Relaxed structures: P3121 GaAsO4(0001) on P63/mmc MoTe2(0001)

4 cells of GaAsO4(0001) on 7 of MoTe2(0001), with [11-20] along [5-4-10]; the film is strained by −4.8% and −4.8% in the plane and +3.0% along its normal. The learned potential PET-MAD placed the film on the substrate, for up to three pairs of terminations. DFT then relaxed up to 6 Å on each side of the interface, with the rest of the substrate held and the rest of the film rigid, and the same atoms of each slab alone.

The interface (20 As, 20 Ga, 28 Mo, 80 O and 56 Te atoms), relaxed in r2SCAN+rVV10:
204
Lattice="-1.7729 9.2123 0 -7.0916 -6.1415 0 0 0 60.48" pbc="T T F"
Te -7.097 -2.047 7.29
Te -3.551 -2.047 7.29
Te -5.324 1.024 7.29
Te -1.778 1.024 7.29
Te -7.097 4.094 7.29
Te -3.551 4.094 7.29
Te -1.778 7.165 7.29
Mo -7.099 -4.094 9.079
Mo -5.326 -1.023 9.079
Mo -1.78 -1.023 9.079
Mo -7.099 2.048 9.079
Mo -3.553 2.048 9.079
Mo -5.326 5.119 9.079
Mo -1.78 5.119 9.079
Te -7.098 -2.047 10.873
Te -3.552 -2.047 10.873
Te -5.325 1.023 10.873
Te -1.779 1.023 10.873
Te -7.098 4.094 10.873
Te -3.552 4.094 10.873
Te -1.779 7.165 10.873
Te -7.092 -4.094 14.351
Te -5.319 -1.024 14.351
Te -1.773 -1.024 14.351
Te -7.092 2.047 14.351
Te -3.546 2.047 14.351
Te -5.319 5.118 14.351
Te -1.773 5.118 14.351
Mo -7.092 -2.047 16.146
Mo -3.546 -2.047 16.146
Mo -5.319 1.024 16.146
Mo -1.773 1.024 16.146
Mo -7.092 4.094 16.146
Mo -3.546 4.094 16.146
Mo -1.773 7.165 16.146
Te -7.092 -4.094 17.942
Te -5.319 -1.024 17.942
Te -1.773 -1.024 17.942
Te -7.092 2.047 17.942
Te -3.546 2.047 17.942
Te -5.319 5.118 17.942
Te -1.773 5.118 17.942
Te -7.092 -2.047 21.471
Te -3.546 -2.047 21.471
Te -5.319 1.024 21.471
Te -1.773 1.024 21.471
Te -7.092 4.094 21.471
Te -3.546 4.094 21.471
Te -1.773 7.165 21.471
Mo -7.092 -4.094 23.266
Mo -5.319 -1.024 23.266
Mo -1.773 -1.024 23.266
Mo -7.092 2.047 23.266
Mo -3.546 2.047 23.266
Mo -5.319 5.118 23.266
Mo -1.773 5.118 23.266
Te -7.092 -2.047 25.061
Te -3.546 -2.047 25.061
Te -5.319 1.024 25.061
Te -1.773 1.024 25.061
Te -7.092 4.094 25.061
Te -3.546 4.094 25.061
Te -1.773 7.165 25.061
Te -7.079 -4.068 28.592
Te -5.277 -0.968 28.563
Te -1.767 -0.979 28.58
Te -7.098 2.096 28.569
Te -3.527 2.104 28.574
Te -5.306 5.159 28.624
Te -1.76 5.156 28.575
Mo -7.048 -1.99 30.346
Mo -5.313 1.09 30.35
Mo -3.52 -1.979 30.395
Mo -1.785 1.057 30.386
Mo -7.091 4.111 30.399
Mo -3.513 4.125 30.394
Mo -1.773 7.203 30.37
Te -7.101 -4.03 32.133
Te -5.296 -0.925 32.143
Te -1.749 -0.975 32.204
Te -7.106 2.055 32.169
Te -3.554 2.083 32.184
Te -1.706 5.142 32.151
Te -5.312 5.162 32.166
O -6.115 -2.287 34.703
O -3.362 5.548 34.749
O -6.089 3.167 34.813
O -1.778 1.533 34.864
Ga -4.924 4.668 35.114
Ga -7.611 -3.195 35.165
O -3.669 -1.157 35.334
O -7.961 0.391 35.563
As -4.926 -1.985 35.918
As -2.171 5.677 35.989
O -6.867 -4.528 36.31
As -5.639 2.455 36.315
O -4.149 3.33 36.309
O -4.31 -3.605 36.369
As -1.316 0.81 36.361
O -1.613 4.016 36.354
O -5.372 0.831 36.536
O -1.113 -0.825 36.562
O -5.837 -1.734 37.345
O -3.113 5.832 37.425
O -6.718 2.936 37.509
O -2.335 1.388 37.562
Ga -5.241 -4.493 37.865
Ga -2.595 3.2 37.861
Ga -6.078 -0.036 38.032
Ga -3.444 7.51 38.115
O -3.342 -1.19 38.617
O -7.755 0.383 38.604
O -6.798 -4.367 38.772
O -4.146 3.281 38.795
O -1.538 3.611 39.386
O -5.963 5.154 39.381
O -5.182 0.459 39.556
O -2.529 8.133 39.573
As -7.277 -3.33 39.988
As -3.732 -0.259 39.988
As -8.164 1.276 39.988
As -4.618 4.347 39.988
O -6.195 -2.099 40.391
O -2.649 0.972 40.391
O -7.081 2.507 40.391
O -3.535 5.578 40.391
O -7.303 -4.3 41.377
O -3.757 -1.229 41.377
O -8.189 0.306 41.377
O -4.643 3.377 41.377
Ga -5.223 -2.155 41.954
Ga -1.677 0.916 41.954
Ga -6.11 2.451 41.954
Ga -2.564 5.522 41.954
O -4.634 -3.79 42.522
O -1.088 -0.719 42.522
O -5.521 0.816 42.522
O -1.975 3.887 42.522
O -6.068 -1.591 43.492
O -2.522 1.48 43.492
O -6.955 3.016 43.492
O -3.409 6.086 43.492
As -6.114 0.045 43.909
As -2.568 3.116 43.909
As -7.001 4.651 43.909
As -3.455 7.722 43.909
O -6.835 -4.237 44.311
O -3.289 -1.166 44.311
O -7.722 0.369 44.311
O -4.176 3.44 44.311
O -5.262 0.506 45.299
O -1.716 3.577 45.299
O -6.149 5.113 45.299
O -2.603 8.183 45.299
Ga -7.272 -3.369 45.875
Ga -3.726 -0.299 45.875
Ga -8.158 1.237 45.875
Ga -4.612 4.308 45.875
O -6.151 -2.041 46.443
O -2.605 1.029 46.443
O -7.037 2.565 46.443
O -3.492 5.636 46.443
O -7.34 -4.382 47.413
O -3.794 -1.311 47.413
O -8.227 0.224 47.413
O -4.681 3.295 47.413
As -5.187 -2.171 47.83
As -1.641 0.9 47.83
As -6.073 2.436 47.83
As -2.527 5.506 47.83
O -5.558 0.887 48.227
O -1.996 3.964 48.233
O -4.661 -3.711 48.269
O -1.133 -0.636 48.308
O -5.996 -1.62 49.198
O -2.451 1.446 49.208
O -6.892 2.926 49.225
O -3.356 6 49.224
Ga -6.04 0.113 49.833
Ga -6.995 4.628 49.803
Ga -3.493 7.698 49.816
Ga -2.465 3.173 49.854
O -7.717 0.479 50.399
O -4.138 3.624 50.395
O -6.919 -4.283 50.511
O -3.411 -1.241 50.553
O -4.957 0.849 51.16
O -1.389 3.897 51.191
O -6.146 4.917 51.424
O -2.648 7.964 51.406
As -3.595 0.12 51.75
As -7.104 -3.005 51.777
O -5.779 -1.995 51.867
As -8.112 1.093 51.941
O -2.281 1.133 51.851
Ga -0.423 0.516 52.002
As -4.557 4.17 51.971
Ga -3.93 -2.51 52.054
O -7.624 2.717 52.196
O -4.103 5.8 52.309
O -7.273 -4.072 53.07
O -3.751 -0.915 53.08
O -8.047 0.013 53.133
O -4.581 3.066 53.126

The strained slab of P3121 GaAsO4(0001) alone (20 As, 20 Ga and 80 O atoms), relaxed in r2SCAN+rVV10:
120
Lattice="-1.7729 9.2123 0 -7.0916 -6.1415 0 0 0 32" pbc="T T F"
O -5.908 -2.165 6.773
O -3.249 5.512 6.773
O -1.478 1.771 6.911
O -5.911 3.306 6.911
Ga -7.396 -2.953 7.417
Ga -4.737 4.724 7.417
O -3.439 -1.076 7.611
O -7.87 0.46 7.61
As -4.758 -1.892 8.037
As -2.098 5.786 8.037
As -1.126 0.958 8.387
As -5.557 2.494 8.387
O -6.678 -4.364 8.472
O -4.178 -3.524 8.518
O -4.018 3.313 8.472
O -1.519 4.153 8.518
O -0.893 -0.67 8.611
O -5.325 0.866 8.611
O -5.768 -1.678 9.415
O -3.108 5.999 9.415
O -2.197 1.451 9.582
O -6.628 2.986 9.582
Ga -5.191 -4.446 9.964
Ga -2.532 3.23 9.964
Ga -6.024 0.013 10.126
Ga -3.364 7.689 10.126
O -3.268 -1.112 10.704
O -7.701 0.424 10.703
O -6.733 -4.36 10.916
O -4.074 3.318 10.916
O -1.477 3.652 11.482
O -5.909 5.187 11.482
O -5.133 0.493 11.659
O -2.473 8.17 11.658
As -7.226 -3.292 12.095
As -3.68 -0.221 12.095
As -8.112 1.314 12.095
As -4.566 4.385 12.095
O -6.143 -2.061 12.498
O -2.597 1.01 12.498
O -7.029 2.545 12.498
O -3.484 5.616 12.498
O -7.251 -4.262 13.484
O -3.705 -1.191 13.484
O -8.137 0.344 13.484
O -4.592 3.415 13.484
Ga -5.171 -2.117 14.06
Ga -1.626 0.954 14.06
Ga -6.058 2.489 14.06
Ga -2.512 5.56 14.06
O -4.582 -3.752 14.629
O -1.037 -0.681 14.629
O -5.469 0.854 14.629
O -1.923 3.925 14.629
O -6.017 -1.553 15.599
O -2.471 1.518 15.599
O -6.903 3.053 15.599
O -3.357 6.124 15.599
As -6.063 0.083 16.015
As -2.517 3.154 16.015
As -6.949 4.689 16.015
As -3.403 7.76 16.015
O -6.784 -4.199 16.417
O -3.238 -1.128 16.417
O -7.67 0.407 16.417
O -4.124 3.478 16.417
O -5.21 0.544 17.405
O -1.665 3.615 17.405
O -6.097 5.15 17.405
O -2.551 8.221 17.405
Ga -7.22 -3.331 17.982
Ga -3.674 -0.261 17.982
Ga -8.106 1.275 17.982
Ga -4.561 4.346 17.982
O -6.099 -2.003 18.55
O -2.554 1.067 18.55
O -6.986 2.603 18.55
O -3.44 5.673 18.55
O -7.288 -4.344 19.52
O -3.743 -1.273 19.52
O -8.175 0.262 19.52
O -4.629 3.333 19.52
As -5.135 -2.133 19.937
As -1.589 0.938 19.937
As -6.021 2.473 19.937
As -2.476 5.544 19.937
O -5.507 0.925 20.333
O -1.944 4.002 20.339
O -4.609 -3.673 20.375
O -1.081 -0.598 20.415
O -5.944 -1.582 21.304
O -2.4 1.484 21.314
O -6.84 2.964 21.332
O -3.305 6.038 21.331
Ga -5.988 0.15 21.94
Ga -6.943 4.666 21.91
Ga -3.442 7.735 21.923
Ga -2.413 3.211 21.961
O -7.665 0.517 22.505
O -4.086 3.662 22.502
O -6.867 -4.245 22.617
O -3.36 -1.204 22.66
O -4.905 0.887 23.267
O -1.338 3.935 23.298
O -6.095 4.955 23.53
O -2.596 8.002 23.512
As -7.053 -2.968 23.884
As -3.543 0.158 23.857
O -5.727 -1.957 23.974
As -8.061 1.131 24.047
O -2.229 1.171 23.958
Ga -0.371 0.553 24.108
As -4.505 4.207 24.078
Ga -3.879 -2.472 24.161
O -7.572 2.755 24.302
O -4.051 5.838 24.415
O -7.221 -4.034 25.177
O -3.7 -0.877 25.187
O -7.996 0.051 25.24
O -4.529 3.103 25.232
